Computed properties of La4P2O3 (P-6m2)

This crystal was built from La4P2S3 (P-6m2; itself a randomly generated crystal) by replacing S by O.

We optimised the atoms and lattice with plane-wave PBE in VASP, keeping the symmetry. For comparison we relaxed it with the machine-learned potential MACE-MPA-0.

Computing times, on virtual CPUs of a shared server
Method | k-points | One run
PBE (VASP) | 4×4×7 | 4 min on 1 CPU
MACE-MPA-0 | n/a | under 1 s on 1 CPU
One run is the wall time to compute the 9-atom cell from scratch, at fixed geometry with those k-points, plus any analysis of its bands, orbitals and charges, which differs between methods.

A machine-learned potential finds that this structure, once disturbed, distorts and gains at least 40 meV per atom. The formation energy's elemental references include orthorhombic P.

The crystal is hexagonal (P-6m2). Its primitive cell in fractional coordinates:
a, b, c = 7.61, 7.61, 3.966 Å; α, β, γ = 90°, 90°, 120°
P 0 0 0
P 0.6667 0.3333 0
O 0.2023 0.4046 0.5
O 0.5954 0.7977 0.5
O 0.2023 0.7977 0.5
La 0.8398 0.1602 0.5
La 0.3333 0.6667 0
La 0.8398 0.6796 0.5
La 0.3204 0.1602 0.5

Property | PBE | MACE-MPA-0
Formation energy (eV/atom) | −2.388 | −2.452
Volume per atom (Å³) | 22.11 | 21.77

It has no band gap in PBE.

At 0 K, MACE-MPA-0 finds it unstable, with imaginary vibration at the zone centre (down to 74i cm⁻¹).